Relaxed point defects in AgYTe2 (R-3m)

Each is one defect in a periodic cell, named by the atoms that it adds and removes. Nearby atoms may have rearranged, and its site needn't be the most stable one. Unless it was free, the lattice is the bulk crystal's, which may come from another functional.

One Ag vacancy (Ag15Te32Y16), relaxed in r2SCAN+rVV10:
63
Lattice="8.7447 -5.0487 -6.9536 0 10.0975 -6.9536 17.4893 10.0975 -6.9536" pbc="T T T"
Y 24.047 13.884 -17.418
Te 13.14 7.586 -15.602
Te 17.489 7.584 -15.607
Te 21.839 7.586 -15.602
Te 15.312 11.354 -15.607
Te 19.666 11.354 -15.607
Te 17.489 15.12 -15.602
Ag 15.296 8.831 -13.835
Ag 19.682 8.831 -13.835
Ag 17.489 12.63 -13.835
Te 10.936 6.314 -12.186
Te 15.313 6.298 -12.205
Te 19.665 6.298 -12.205
Te 24.043 6.314 -12.186
Te 13.111 10.113 -12.205
Te 17.489 10.097 -12.193
Te 21.868 10.113 -12.205
Te 15.287 13.882 -12.205
Te 19.692 13.882 -12.205
Te 17.489 17.665 -12.186
Y 10.931 3.786 -10.464
Y 8.745 7.574 -10.464
Y 15.306 3.782 -10.43
Y 19.673 3.782 -10.43
Y 13.117 7.573 -10.43
Y 17.489 7.573 -10.397
Y 10.928 11.365 -10.43
Y 15.303 11.36 -10.397
Y 13.111 15.146 -10.43
Te 8.745 -2.519 -8.675
Te 6.542 1.265 -8.656
Te 10.947 1.265 -8.656
Te 4.366 5.034 -8.656
Te 8.745 5.049 -8.668
Te 13.123 5.034 -8.656
Te 2.191 8.832 -8.675
Te 6.569 8.848 -8.656
Te 10.921 8.848 -8.656
Te 15.298 8.832 -8.675
Ag 6.611 -1.353 -6.954
Ag 10.879 -1.353 -6.954
Ag 4.372 2.524 -6.954
Ag 8.745 2.517 -7.026
Ag 13.117 2.524 -6.954
Ag 6.552 6.315 -7.026
Ag 10.938 6.315 -7.026
Ag 2.134 6.401 -6.954
Ag 15.355 6.401 -6.954
Ag 4.268 10.097 -6.954
Ag 8.745 10.097 -6.954
Ag 13.222 10.097 -6.954
Te 8.745 0.027 -5.259
Te 6.568 3.792 -5.254
Te 10.922 3.792 -5.254
Te 4.395 7.56 -5.259
Te 8.745 7.563 -5.254
Te 13.094 7.56 -5.259
Y 4.372 -2.524 -3.477
Y 6.561 1.267 -3.477
Y 0 5.049 -3.477
Y 4.378 5.049 -3.477
Y 8.745 5.049 -3.477
Y 2.187 1.262 -3.443
